Relaxed point defects in WSSe (R3m)

Each is one defect in a periodic cell, named by the atoms that it adds and removes. Nearby atoms may have rearranged, and its site needn't be the most stable one. Unless it was free, the lattice is the bulk crystal's, which may come from another functional.

One interstitial S atom (S17Se16W16, charge -2), loosely relaxed in r2SCAN+rVV10:
49
Lattice="6.471 -3.736 -6.3844 0 7.4721 -6.3844 6.471 3.736 6.3844" pbc="T T T"
S 4.851 0.911 -7.957
S 4.848 6.534 -7.965
S 8.147 6.509 -7.967
S 3.201 3.76 -7.938
S 6.497 3.757 -7.942
S 9.743 3.819 -7.903
S 11.322 6.595 -7.407
W 6.486 1.858 -6.453
W 3.17 7.418 -6.453
W 6.535 7.409 -6.461
W 1.603 4.689 -6.366
W 4.853 4.674 -6.436
W 8.094 4.688 -6.371
W 9.503 7.514 -6.253
W 11.327 4.572 -6.232
W 0.191 7.508 -6.244
Se 4.853 6.553 -4.755
Se 8.095 0.925 -4.75
Se 4.852 0.956 -4.745
Se 3.259 3.714 -4.727
Se 6.444 3.713 -4.727
Se 6.491 -1.777 -4.646
Se 9.641 3.674 -4.634
Se 1.72 6.492 -4.565
Se 7.981 6.489 -4.571
Se 11.316 6.571 -4.604
S 3.206 1.839 -1.617
S 6.495 1.84 -1.619
S 1.603 4.67 -1.628
S 4.851 4.717 -1.624
S 8.098 4.673 -1.629
S 8.025 10.25 -1.57
S 9.745 1.805 -1.543
S 12.904 1.804 -1.533
S 6.43 7.555 -1.519
W 1.575 2.797 -0.089
W 4.849 2.805 -0.125
W 8.139 2.798 -0.095
W 3.197 5.64 -0.094
W 6.508 5.642 -0.091
W 9.689 5.594 -0.068
W 11.322 2.792 -0.017
Se 6.522 1.844 1.524
Se 3.189 1.852 1.54
Se 4.85 4.729 1.518
Se 8.081 4.659 1.633
Se 9.683 1.959 1.738
Se 6.532 7.408 1.758
S 4.896 2.8 3.477

One interstitial Se atom (S16Se17W16, charge -2), loosely relaxed in r2SCAN+rVV10:
49
Lattice="6.471 -3.736 -6.3844 0 7.4721 -6.3844 6.471 3.736 6.3844" pbc="T T T"
S 7.328 6.089 -8.057
S 4.86 0.923 -7.872
S 8.099 0.928 -7.882
S 6.371 3.594 -7.898
S 9.736 3.758 -7.895
S 4.67 6.443 -7.939
S 6.525 -1.882 -7.833
S 3.222 3.686 -7.838
S 1.641 6.492 -7.838
W 8.003 4.501 -6.396
W 6.219 7.424 -6.404
W 4.919 -0.875 -6.285
W 3.263 1.822 -6.31
W 6.432 1.844 -6.338
W 1.622 4.63 -6.31
W 4.836 4.626 -6.316
W 0.071 7.424 -6.288
W 3.262 7.384 -6.328
Se 8.159 6.583 -4.978
Se 8.113 0.974 -4.724
Se 9.722 3.738 -4.682
Se 6.548 -1.862 -4.63
Se 4.882 0.939 -4.557
Se 3.232 3.689 -4.611
Se 6.466 3.703 -4.603
Se 1.661 6.494 -4.586
Se 4.841 6.47 -4.56
Se 11.398 6.489 -4.584
Se 9.066 -0.355 -2.261
S 3.261 1.814 -1.497
S 6.543 1.827 -1.522
S 9.871 2.042 -1.468
S 4.89 4.643 -1.54
S 8.123 4.664 -1.492
S 6.51 7.437 -1.492
S 5.127 10.24 -1.514
W 10.067 0.125 -0.011
W 1.673 2.793 0.027
W 4.919 2.772 -0.009
W 8.158 2.793 0.013
W 3.292 5.603 -0.008
W 6.48 5.563 0.026
W 4.914 8.403 0.025
Se 3.314 1.816 1.674
Se 6.513 1.827 1.704
Se 4.869 4.627 1.718
Se 8.085 4.624 1.748
Se 9.754 1.895 1.767
Se 6.468 7.417 1.752

One interstitial Se atom (S16Se17W16, charge -1, atomic moments summing to 0.8 μB), loosely relaxed in r2SCAN+rVV10:
49
Lattice="6.471 -3.736 -6.3844 0 7.4721 -6.3844 6.471 3.736 6.3844" pbc="T T T"
S 7.345 6.079 -8.085
S 4.858 0.92 -7.865
S 8.1 0.923 -7.885
S 6.38 3.594 -7.899
S 9.74 3.748 -7.895
S 1.637 6.487 -7.855
S 4.699 6.467 -7.908
S 6.521 -1.881 -7.835
S 3.221 3.688 -7.844
W 8.017 4.512 -6.399
W 6.3 7.433 -6.401
W 4.919 -0.884 -6.284
W 3.254 1.828 -6.313
W 6.442 1.842 -6.343
W 1.625 4.633 -6.312
W 4.84 4.623 -6.325
W 0.097 7.435 -6.287
W 3.236 7.401 -6.341
Se 8.164 6.557 -4.93
Se 8.106 0.973 -4.719
Se 9.719 3.731 -4.677
Se 6.544 -1.865 -4.633
Se 4.878 0.943 -4.573
Se 3.237 3.693 -4.615
Se 6.469 3.704 -4.615
Se 1.668 6.49 -4.584
Se 4.851 6.489 -4.604
Se 11.399 6.5 -4.601
Se 9.086 -0.362 -2.287
S 3.256 1.822 -1.503
S 6.525 1.832 -1.523
S 9.863 2.028 -1.46
S 4.886 4.648 -1.526
S 8.118 4.654 -1.485
S 6.508 7.439 -1.489
S 5.109 10.252 -1.473
W 10.007 0.115 0.002
W 1.669 2.792 0.027
W 4.905 2.771 -0.004
W 8.142 2.776 0.021
W 3.279 5.601 -0.003
W 6.486 5.568 0.03
W 4.908 8.396 0.03
Se 3.306 1.808 1.672
Se 6.501 1.824 1.711
Se 4.868 4.633 1.714
Se 8.086 4.623 1.746
Se 9.752 1.888 1.772
Se 6.472 7.421 1.753

One interstitial W atom (S16Se16W17, charge +3, atomic moments summing to 2.7 μB), relaxed in r2SCAN+rVV10:
49
Lattice="6.471 -3.736 -6.3844 0 7.4721 -6.3844 6.471 3.736 6.3844" pbc="T T T"
W 8.09 4.665 -9.254
S 6.455 -1.857 -7.892
S 4.836 0.923 -7.879
S 8.09 0.925 -7.912
S 3.216 3.727 -7.879
S 6.401 3.694 -7.876
S 1.618 6.514 -7.89
S 4.848 6.542 -7.914
S 11.331 6.542 -7.914
W 4.832 -0.925 -6.353
W 6.484 1.825 -6.357
W 9.697 1.825 -6.356
W 4.825 4.697 -6.356
W 8.09 4.668 -6.359
W 11.355 4.697 -6.356
W 3.252 7.461 -6.397
W 6.435 7.48 -6.362
W 9.745 7.48 -6.362
W 3.238 1.868 -6.341
W 1.619 4.64 -6.347
Se 6.481 -1.875 -4.691
Se 6.472 3.735 -4.678
Se 9.708 3.735 -4.677
Se 1.62 6.546 -4.692
Se 4.851 6.542 -4.652
Se 8.09 6.538 -4.679
Se 11.329 6.542 -4.652
Se 4.851 0.938 -4.644
Se 8.09 0.926 -4.647
Se 3.243 3.729 -4.641
S 8.089 -0.854 -1.5
S 3.253 1.879 -1.509
S 6.47 1.891 -1.498
S 9.71 1.891 -1.497
S 4.872 4.66 -1.494
S 8.09 4.674 -1.483
S 3.307 7.429 -1.492
S 6.492 7.463 -1.495
W 1.62 2.816 -0.009
W 4.877 2.812 0.031
W 8.09 2.799 0.038
W 6.472 5.604 0.043
W 6.459 11.197 -0.012
Se 3.229 1.86 1.693
Se 6.48 1.864 1.737
Se 9.7 1.864 1.737
Se 4.858 4.674 1.74
Se 8.09 4.666 1.745
Se 6.465 7.465 1.744

S in place of one W atom (S17Se16W15, charge +2), loosely relaxed in r2SCAN+rVV10:
48
Lattice="6.471 -3.736 -6.3844 0 7.4721 -6.3844 6.471 3.736 6.3844" pbc="T T T"
S 7.974 6.492 -7.962
S 6.435 -1.741 -7.928
S 4.848 1.018 -7.936
S 8.085 0.95 -7.924
S 3.284 3.711 -7.923
S 6.449 3.737 -7.902
S 9.647 3.702 -7.942
S 1.64 6.42 -7.888
S 4.841 6.532 -7.91
S 11.194 6.499 -7.929
W 9.608 7.371 -6.509
W 8.111 -0.886 -6.387
W 4.839 -0.832 -6.431
W 6.475 1.867 -6.378
W 1.694 4.599 -6.384
W 11.208 4.62 -6.384
W 4.848 4.672 -6.364
W 8.068 4.662 -6.383
W 3.272 7.469 -6.367
Se 11.26 6.452 -4.781
Se 6.418 -1.748 -4.681
Se 8.096 0.947 -4.671
Se 4.849 0.971 -4.669
Se 6.474 3.735 -4.671
Se 9.651 3.69 -4.665
Se 1.668 6.455 -4.655
Se 4.867 6.546 -4.66
Se 8.087 6.532 -4.68
Se 3.271 3.708 -4.638
S 9.727 1.863 -1.563
S 3.24 1.864 -1.535
S 6.455 1.865 -1.538
S 4.859 4.666 -1.528
S 8.082 4.675 -1.537
S 6.46 7.497 -1.494
W 6.454 -0.003 -0.004
W 4.851 2.8 -0.002
W 8.096 2.791 -0.032
W 3.227 5.593 -0.005
W 6.473 5.604 0
W 9.696 5.606 0.007
S 0.674 0.402 0.089
Se 9.736 1.806 1.603
Se 3.247 1.877 1.724
Se 6.487 1.87 1.689
Se 8.086 4.641 1.695
Se 4.854 4.667 1.696
Se 6.443 7.487 1.677

S in place of one W atom (S17Se16W15, charge +4), loosely relaxed in r2SCAN+rVV10:
48
Lattice="6.471 -3.736 -6.3844 0 7.4721 -6.3844 6.471 3.736 6.3844" pbc="T T T"
S 6.475 3.773 -11.99
S 3.285 3.714 -7.954
S 9.663 3.714 -7.953
S 4.907 6.515 -7.97
S 8.042 6.514 -7.968
S 6.474 -1.792 -7.851
S 4.853 1.003 -7.945
S 8.095 1.004 -7.945
S 6.474 3.744 -7.909
S 1.641 6.528 -7.83
S 11.312 6.53 -7.826
W 1.701 4.616 -6.453
W 3.332 7.41 -6.459
W 9.617 7.41 -6.458
W 4.854 -0.835 -6.449
W 8.095 -0.835 -6.45
W 6.475 1.87 -6.39
W 4.855 4.684 -6.393
W 8.094 4.683 -6.392
Se 4.84 0.973 -4.678
Se 8.109 0.972 -4.678
Se 3.26 3.716 -4.675
Se 6.474 3.745 -4.692
Se 9.689 3.716 -4.674
Se 4.878 6.538 -4.672
Se 8.071 6.538 -4.671
Se 6.475 -1.665 -4.613
Se 1.766 6.441 -4.626
Se 11.182 6.438 -4.625
S 3.211 1.859 -1.573
S 6.475 1.866 -1.571
S 9.738 1.858 -1.572
S 4.854 4.667 -1.57
S 8.094 4.667 -1.57
S 6.475 7.488 -1.567
W 4.846 2.793 -0.053
W 8.104 2.792 -0.053
W 4.778 8.351 -0.069
W 6.475 0.004 -0.026
W 3.258 5.604 -0.017
W 6.475 5.609 -0.05
W 9.691 5.604 -0.017
Se 3.225 1.854 1.619
Se 9.725 1.854 1.62
Se 6.474 7.476 1.625
Se 6.475 1.88 1.657
Se 4.874 4.654 1.667
Se 8.075 4.654 1.666

S in place of one W atom (S17Se16W15, charge +1, atomic moments summing to 0.9 μB), relaxed in r2SCAN+rVV10:
48
Lattice="6.471 -3.736 -6.3844 0 7.4721 -6.3844 6.471 3.736 6.3844" pbc="T T T"
S 6.424 -1.734 -7.942
S 4.843 1.004 -7.931
S 8.078 0.961 -7.923
S 3.28 3.707 -7.924
S 6.454 3.734 -7.905
S 9.645 3.7 -7.93
S 1.681 6.423 -7.928
S 4.862 6.527 -7.922
S 8.013 6.508 -7.932
S 11.224 6.485 -7.911
W 8.097 -0.882 -6.398
W 4.833 -0.846 -6.415
W 6.466 1.871 -6.376
W 9.693 1.856 -6.384
W 1.671 4.596 -6.398
W 11.229 4.645 -6.401
W 4.854 4.67 -6.371
W 8.062 4.66 -6.378
W 9.647 7.388 -6.438
W 3.282 7.452 -6.389
W 6.449 7.466 -6.384
Se 6.423 -1.778 -4.703
Se 8.087 0.943 -4.672
Se 4.843 0.968 -4.664
Se 3.261 3.712 -4.655
Se 6.467 3.734 -4.669
Se 9.666 3.708 -4.672
Se 1.654 6.457 -4.691
Se 4.86 6.54 -4.664
Se 8.065 6.531 -4.678
Se 11.252 6.479 -4.732
S 3.244 1.868 -1.54
S 6.463 1.866 -1.529
S 9.718 1.854 -1.532
S 4.85 4.667 -1.527
S 8.081 4.67 -1.532
S 6.455 7.484 -1.511
S 0.697 0.394 0.017
W 4.852 2.802 -0.001
W 8.09 2.796 -0.013
W 6.464 5.6 -0.002
W 9.698 5.603 0.005
Se 9.722 1.826 1.642
Se 3.236 1.868 1.707
Se 6.475 1.869 1.697
Se 4.849 4.666 1.701
Se 8.078 4.654 1.701
Se 6.44 7.487 1.668

S in place of one W atom (S17Se16W15, charge +3, atomic moments summing to 0.8 μB), loosely relaxed in r2SCAN+rVV10:
48
Lattice="6.471 -3.736 -6.3844 0 7.4721 -6.3844 6.471 3.736 6.3844" pbc="T T T"
S 6.476 3.725 -12.025
S 4.91 6.515 -7.964
S 8.037 6.514 -7.964
S 6.474 -1.775 -7.869
S 4.852 1.017 -7.95
S 8.096 1.017 -7.95
S 3.263 3.73 -7.94
S 6.474 3.747 -7.912
S 9.685 3.73 -7.941
S 1.655 6.528 -7.847
S 11.294 6.531 -7.846
W 4.861 -0.823 -6.459
W 8.091 -0.825 -6.46
W 3.317 7.398 -6.468
W 9.63 7.397 -6.469
W 6.475 1.88 -6.392
W 4.857 4.68 -6.393
W 8.092 4.68 -6.393
Se 4.846 0.974 -4.681
Se 8.104 0.974 -4.682
Se 3.255 3.722 -4.673
Se 6.475 3.746 -4.691
Se 9.694 3.722 -4.674
Se 4.874 6.54 -4.681
Se 8.074 6.54 -4.68
Se 6.475 -1.679 -4.642
Se 1.755 6.448 -4.622
Se 11.192 6.446 -4.623
S 3.21 1.862 -1.572
S 6.474 1.865 -1.574
S 9.739 1.862 -1.571
S 4.852 4.67 -1.56
S 8.097 4.67 -1.56
S 6.474 7.467 -1.56
W 4.851 2.79 -0.051
W 8.099 2.79 -0.05
W 6.475 0.014 -0.026
W 3.251 5.613 -0.013
W 6.475 5.595 -0.034
W 9.699 5.612 -0.012
W 4.826 8.349 -0.039
W 8.125 8.35 -0.039
Se 3.211 1.853 1.607
Se 9.739 1.851 1.606
Se 6.475 1.881 1.663
Se 4.865 4.646 1.673
Se 8.085 4.645 1.673
Se 6.474 7.446 1.667

Se in place of one W atom (S16Se17W15, charge +2), loosely relaxed in r2SCAN+rVV10:
48
Lattice="6.471 -3.736 -6.3844 0 7.4721 -6.3844 6.471 3.736 6.3844" pbc="T T T"
S 6.429 -1.676 -7.952
S 7.982 6.493 -7.965
S 4.85 1.027 -7.936
S 8.085 0.96 -7.92
S 3.298 3.699 -7.93
S 6.455 3.738 -7.904
S 9.637 3.692 -7.948
S 1.696 6.386 -7.927
S 4.854 6.531 -7.911
S 11.181 6.474 -7.942
W 9.597 7.37 -6.494
W 8.115 -0.873 -6.383
W 4.833 -0.808 -6.419
W 6.473 1.876 -6.374
W 9.698 1.858 -6.386
W 1.714 4.583 -6.392
W 11.197 4.616 -6.403
W 4.854 4.668 -6.366
W 8.071 4.665 -6.383
W 3.283 7.467 -6.371
W 6.463 7.468 -6.389
Se 11.24 6.45 -4.773
Se 4.842 0.989 -4.66
Se 8.098 0.959 -4.664
Se 6.477 3.741 -4.669
Se 9.655 3.694 -4.664
Se 4.874 6.545 -4.663
Se 8.08 6.531 -4.674
Se 6.413 -1.683 -4.646
Se 3.28 3.698 -4.639
Se 1.72 6.413 -4.627
S 9.733 1.859 -1.551
S 3.237 1.865 -1.531
S 6.457 1.868 -1.534
S 4.856 4.663 -1.528
S 8.081 4.671 -1.538
S 6.464 7.495 -1.501
W 4.848 2.799 0
W 8.098 2.792 -0.028
W 6.471 5.601 -0.004
W 9.699 5.605 0.006
Se 0.542 0.332 0.079
Se 9.737 1.808 1.612
Se 3.242 1.871 1.721
Se 6.486 1.87 1.688
Se 8.083 4.645 1.694
Se 4.856 4.667 1.699
Se 6.443 7.495 1.661

Se in place of one W atom (S16Se17W15, charge +4), loosely relaxed in r2SCAN+rVV10:
48
Lattice="6.471 -3.736 -6.3844 0 7.4721 -6.3844 6.471 3.736 6.3844" pbc="T T T"
S 6.474 -1.71 -7.919
S 4.858 1.015 -7.931
S 8.09 1.014 -7.932
S 3.3 3.698 -7.939
S 6.472 3.74 -7.883
S 9.647 3.697 -7.941
S 1.71 6.465 -7.913
S 4.91 6.513 -7.947
S 8.035 6.512 -7.947
S 11.24 6.467 -7.918
Se 6.483 -3.655 -6.398
W 4.826 -0.796 -6.401
W 8.125 -0.796 -6.4
W 3.237 1.867 -6.374
W 6.475 1.868 -6.36
W 1.709 4.582 -6.413
W 11.24 4.582 -6.418
W 4.854 4.68 -6.368
W 8.094 4.678 -6.37
W 3.363 7.415 -6.41
W 9.589 7.414 -6.418
Se 6.474 -1.734 -4.729
Se 6.475 3.747 -4.669
Se 1.69 6.477 -4.742
Se 11.256 6.476 -4.744
Se 4.847 0.986 -4.636
Se 8.103 0.987 -4.635
Se 3.27 3.711 -4.644
Se 9.68 3.712 -4.646
Se 4.889 6.534 -4.645
Se 8.063 6.534 -4.649
S 3.218 1.86 -1.521
S 6.474 1.875 -1.533
S 9.73 1.862 -1.524
S 4.857 4.662 -1.532
S 8.092 4.663 -1.532
S 6.476 7.469 -1.531
W 6.473 0.002 0.003
W 4.85 2.798 -0.008
W 8.1 2.797 -0.009
W 3.24 5.603 0.009
W 6.475 5.604 -0.008
Se 9.728 1.848 1.665
Se 3.221 1.851 1.67
Se 6.476 1.876 1.698
Se 4.862 4.659 1.702
Se 8.087 4.658 1.702
Se 6.472 7.482 1.662

Se in place of one W atom (S16Se17W15, charge -4), loosely relaxed in r2SCAN+rVV10:
48
Lattice="6.471 -3.736 -6.3844 0 7.4721 -6.3844 6.471 3.736 6.3844" pbc="T T T"
S 3.295 3.706 -7.979
S 9.649 3.707 -7.979
S 1.86 6.491 -8.025
S 11.083 6.493 -8.023
S 6.472 -1.773 -7.928
S 4.862 0.989 -7.935
S 8.083 0.988 -7.934
S 6.472 3.764 -7.887
S 4.907 6.516 -7.933
S 8.038 6.515 -7.933
W 4.854 -0.872 -6.414
W 8.094 -0.873 -6.413
W 3.26 1.897 -6.386
W 6.474 1.883 -6.378
W 9.686 1.899 -6.386
W 1.792 4.646 -6.392
W 11.154 4.646 -6.392
W 4.812 4.667 -6.368
W 8.135 4.667 -6.368
W 6.474 7.427 -6.372
W 3.364 7.458 -6.39
W 9.583 7.457 -6.39
Se 6.473 -1.818 -4.726
Se 4.866 0.948 -4.675
Se 8.081 0.949 -4.674
Se 6.473 3.747 -4.679
Se 3.265 3.702 -4.611
Se 9.682 3.703 -4.609
Se 1.767 6.518 -4.608
Se 4.877 6.532 -4.634
Se 8.068 6.531 -4.633
Se 11.182 6.52 -4.615
S 3.233 1.871 -1.516
S 6.473 1.856 -1.505
S 9.712 1.871 -1.516
S 4.852 4.687 -1.524
S 8.093 4.686 -1.525
S 6.472 7.508 -1.496
Se 6.477 10.369 -0.089
W 4.839 2.812 -0.003
W 8.108 2.812 -0.003
W 6.474 5.614 0.001
Se 3.21 1.883 1.668
Se 6.473 1.885 1.699
Se 9.736 1.884 1.667
Se 4.858 4.687 1.7
Se 8.089 4.686 1.702
Se 6.472 7.519 1.662

Se in place of one W atom (S16Se17W15, charge +3, atomic moments summing to 0.8 μB), loosely relaxed in r2SCAN+rVV10:
48
Lattice="6.471 -3.736 -6.3844 0 7.4721 -6.3844 6.471 3.736 6.3844" pbc="T T T"
S 6.472 -1.723 -7.908
S 4.861 1.005 -7.931
S 8.088 1 -7.931
S 3.306 3.696 -7.946
S 6.473 3.744 -7.887
S 9.64 3.694 -7.947
S 1.705 6.458 -7.909
S 4.901 6.519 -7.942
S 8.041 6.515 -7.946
S 11.243 6.461 -7.91
Se 6.489 -3.656 -6.367
W 4.825 -0.821 -6.4
W 8.129 -0.827 -6.399
W 3.243 1.871 -6.377
W 6.475 1.872 -6.366
W 9.705 1.87 -6.377
W 1.727 4.588 -6.413
W 11.221 4.586 -6.418
W 4.851 4.679 -6.372
W 8.097 4.679 -6.374
W 3.349 7.449 -6.41
W 9.593 7.442 -6.416
W 6.475 7.459 -6.383
Se 6.472 -1.743 -4.725
Se 6.475 3.749 -4.674
Se 1.697 6.47 -4.733
Se 4.88 6.536 -4.653
Se 8.069 6.534 -4.653
Se 11.247 6.469 -4.739
Se 4.85 0.979 -4.646
Se 8.1 0.977 -4.646
Se 3.277 3.709 -4.645
Se 9.672 3.709 -4.647
S 3.233 1.863 -1.535
S 6.474 1.875 -1.52
S 9.719 1.861 -1.535
S 4.856 4.67 -1.53
S 8.093 4.671 -1.531
S 6.475 7.482 -1.522
W 4.839 2.803 -0.007
W 8.113 2.803 -0.009
W 6.475 5.606 -0.008
Se 9.722 1.848 1.673
Se 3.231 1.853 1.681
Se 6.477 1.876 1.685
Se 4.86 4.666 1.699
Se 8.089 4.665 1.699
Se 6.472 7.496 1.654

W in place of one S atom (S15Se16W17, charge -2), loosely relaxed in r2SCAN+rVV10:
48
Lattice="6.471 -3.736 -6.3844 0 7.4721 -6.3844 6.471 3.736 6.3844" pbc="T T T"
W 6.276 3.583 -8.183
S 6.476 -1.848 -7.893
S 4.859 0.94 -7.922
S 8.088 0.946 -7.923
S 3.217 3.734 -7.941
S 1.626 6.547 -7.906
S 4.85 6.547 -7.931
S 11.351 6.556 -7.906
W 7.798 4.509 -6.776
W 8.104 -0.919 -6.373
W 4.8 4.694 -6.402
W 6.469 1.781 -6.349
Se 6.494 3.752 -4.756
Se 6.482 -1.857 -4.665
Se 4.819 0.932 -4.662
Se 8.147 0.95 -4.653
Se 3.217 3.721 -4.687
Se 9.714 3.78 -4.748
Se 1.619 6.544 -4.679
Se 8.131 6.537 -4.74
Se 4.885 6.565 -4.675
Se 11.352 6.554 -4.684
S 8.133 -0.896 -1.565
S 6.476 1.876 -1.553
S 9.724 1.901 -1.553
S 3.293 7.49 -1.562
S 6.494 7.469 -1.559
S 3.234 1.879 -1.523
S 4.867 4.67 -1.549
S 8.088 4.678 -1.545
W 0.015 0.015 -0.002
W 3.247 0.01 0.002
W 6.486 -0.004 -0.038
W 9.765 0.062 -0.002
W 4.868 2.806 -0.014
W 8.097 2.8 -0.02
W 11.309 2.811 0.01
W 3.248 5.608 -0.031
W 6.476 5.613 -0.018
W 9.703 5.604 -0.015
W 4.944 8.424 0
W 8.071 8.391 -0.002
Se 3.254 1.874 1.702
Se 6.486 1.851 1.674
Se 9.694 1.88 1.708
Se 4.856 4.68 1.679
Se 8.08 4.662 1.676
Se 6.477 7.446 1.722

W in place of one S atom (S15Se16W17, charge -4), loosely relaxed in r2SCAN+rVV10:
48
Lattice="6.471 -3.736 -6.3844 0 7.4721 -6.3844 6.471 3.736 6.3844" pbc="T T T"
W 6.427 3.603 -8.21
S 6.471 -1.842 -7.873
S 4.858 0.935 -7.907
S 8.083 0.939 -7.903
S 1.616 6.552 -7.902
S 11.333 6.555 -7.901
W 7.902 4.578 -6.669
W 4.998 4.618 -6.628
W 6.475 -3.724 -6.381
W 4.829 -0.922 -6.35
W 8.112 -0.919 -6.351
W 6.463 1.781 -6.353
Se 6.471 3.736 -4.756
Se 9.707 3.772 -4.751
Se 8.134 0.949 -4.653
Se 3.233 3.761 -4.736
Se 1.611 6.535 -4.687
Se 4.842 6.54 -4.727
Se 8.115 6.526 -4.741
Se 11.339 6.536 -4.687
Se 6.473 -1.865 -4.641
Se 4.808 0.939 -4.648
S 4.818 -0.876 -1.56
S 8.129 -0.885 -1.557
S 4.876 4.659 -1.552
S 6.477 7.45 -1.578
S 3.28 7.466 -1.569
S 9.673 7.459 -1.566
S 3.223 1.91 -1.527
S 6.472 1.891 -1.548
S 9.721 1.911 -1.535
S 8.066 4.659 -1.549
W 6.473 0.01 -0.051
W 3.208 0.066 0.012
W 9.747 0.075 0.009
W 4.857 2.809 -0.001
W 8.093 2.805 -0.002
W 3.267 5.576 -0.03
W 6.47 5.618 -0.009
W 9.681 5.569 -0.026
W 4.944 8.399 -0.013
W 8.017 8.395 -0.011
Se 6.476 1.842 1.685
Se 3.253 1.882 1.732
Se 9.692 1.879 1.735
Se 4.859 4.674 1.699
Se 8.081 4.672 1.698
Se 6.475 7.441 1.739

W in place of one S atom (S15Se16W17, charge +1, atomic moments summing to 0.9 μB), loosely relaxed in r2SCAN+rVV10:
48
Lattice="6.471 -3.736 -6.3844 0 7.4721 -6.3844 6.471 3.736 6.3844" pbc="T T T"
W 6.479 3.845 -8.162
S 6.471 -1.871 -7.934
S 4.86 0.946 -7.942
S 8.082 0.944 -7.941
S 3.25 3.717 -7.926
S 9.693 3.717 -7.924
S 1.626 6.529 -7.929
S 4.884 6.538 -7.926
S 8.057 6.537 -7.927
S 11.315 6.529 -7.93
W 6.471 1.89 -6.417
W 4.875 4.653 -6.388
W 8.068 4.656 -6.385
Se 6.471 -1.881 -4.717
Se 4.848 0.933 -4.701
Se 8.095 0.933 -4.703
Se 3.222 3.704 -4.687
Se 6.469 3.729 -4.659
Se 9.721 3.703 -4.688
Se 1.616 6.539 -4.716
Se 11.325 6.538 -4.715
Se 4.863 6.564 -4.702
Se 8.08 6.566 -4.7
S 3.237 1.87 -1.553
S 6.471 1.883 -1.551
S 9.705 1.871 -1.553
S 4.855 4.671 -1.547
S 8.087 4.672 -1.547
S 6.471 7.473 -1.544
W 3.245 0.006 -0.022
W 6.471 0.034 -0.013
W 9.698 0.006 -0.022
W 1.623 2.796 -0.025
W 4.854 2.802 -0.023
W 8.089 2.803 -0.023
W 11.321 2.797 -0.026
W 3.24 5.589 -0.016
W 6.472 5.601 -0.022
W 9.704 5.59 -0.016
W 4.85 8.393 -0.015
W 8.094 8.392 -0.015
Se 3.24 1.872 1.678
Se 6.472 1.89 1.685
Se 9.703 1.873 1.678
Se 4.859 4.662 1.68
Se 8.085 4.663 1.68
Se 6.472 7.464 1.679
W 6.471 3.728 6.346

W in place of one S atom (S15Se16W17, charge -1, atomic moments summing to 2.6 μB), loosely relaxed in r2SCAN+rVV10:
48
Lattice="6.471 -3.736 -6.3844 0 7.4721 -6.3844 6.471 3.736 6.3844" pbc="T T T"
W 6.443 3.714 -8.34
S 6.472 -1.853 -7.92
S 4.862 0.968 -7.926
S 8.082 0.964 -7.924
S 3.251 3.731 -7.928
S 9.697 3.732 -7.93
S 1.625 6.536 -7.919
S 4.87 6.522 -7.929
S 8.073 6.525 -7.933
S 11.321 6.537 -7.92
W 6.471 1.885 -6.405
W 4.866 4.66 -6.411
W 8.069 4.657 -6.423
Se 6.471 -1.873 -4.695
Se 4.843 0.937 -4.694
Se 8.103 0.939 -4.694
Se 3.234 3.731 -4.692
Se 6.472 3.739 -4.713
Se 9.704 3.734 -4.701
Se 1.604 6.547 -4.694
Se 4.861 6.546 -4.696
Se 8.085 6.539 -4.704
Se 11.341 6.549 -4.694
S 3.237 1.871 -1.542
S 6.471 1.871 -1.548
S 9.706 1.873 -1.544
S 4.859 4.669 -1.545
S 8.085 4.671 -1.544
S 6.472 7.47 -1.537
W 3.24 0.005 -0.009
W 6.473 0.006 -0.02
W 9.707 0.006 -0.011
W 1.627 2.802 -0.009
W 4.859 2.801 -0.017
W 8.086 2.801 -0.018
W 11.318 2.802 -0.01
W 3.248 5.603 -0.018
W 6.472 5.597 -0.015
W 9.698 5.603 -0.015
W 4.861 8.403 -0.006
W 8.084 8.401 -0.005
Se 3.243 1.871 1.685
Se 6.473 1.866 1.682
Se 9.701 1.87 1.683
Se 4.854 4.665 1.685
Se 8.089 4.664 1.685
Se 6.471 7.46 1.69
W 6.473 3.74 6.357

W in place of one S atom (S15Se16W17, charge -3, atomic moments summing to 0.9 μB), loosely relaxed in r2SCAN+rVV10:
48
Lattice="6.471 -3.736 -6.3844 0 7.4721 -6.3844 6.471 3.736 6.3844" pbc="T T T"
W 6.291 3.621 -8.238
S 6.473 -1.849 -7.889
S 4.847 0.942 -7.925
S 8.089 0.935 -7.918
S 3.224 3.729 -7.937
S 1.63 6.541 -7.898
S 4.855 6.546 -7.925
S 11.354 6.559 -7.896
W 7.77 4.498 -6.837
W 6.452 1.789 -6.384
W 4.787 4.69 -6.406
Se 6.492 3.75 -4.794
Se 6.479 -1.853 -4.663
Se 4.827 0.934 -4.663
Se 8.132 0.958 -4.675
Se 3.22 3.723 -4.674
Se 9.731 3.777 -4.731
Se 1.626 6.538 -4.675
Se 4.888 6.557 -4.677
Se 8.142 6.56 -4.712
Se 11.354 6.552 -4.684
S 8.139 -0.887 -1.566
S 3.301 7.492 -1.567
S 6.498 7.465 -1.554
S 3.235 1.872 -1.516
S 6.476 1.874 -1.544
S 9.721 1.903 -1.548
S 4.869 4.667 -1.549
S 8.081 4.67 -1.546
W 0.018 0.016 0.004
W 3.253 0.006 0.012
W 6.489 -0.009 -0.034
W 9.771 0.071 0.009
W 1.633 2.81 0.016
W 4.866 2.807 -0.01
W 8.095 2.801 -0.012
W 11.303 2.814 0.014
W 3.248 5.609 -0.036
W 6.475 5.61 -0.012
W 9.687 5.596 -0.008
W 4.953 8.425 0.007
W 8.076 8.381 0.003
Se 6.484 1.849 1.676
Se 3.253 1.872 1.706
Se 9.696 1.887 1.716
Se 4.848 4.683 1.68
Se 8.076 4.658 1.688
Se 6.481 7.444 1.726
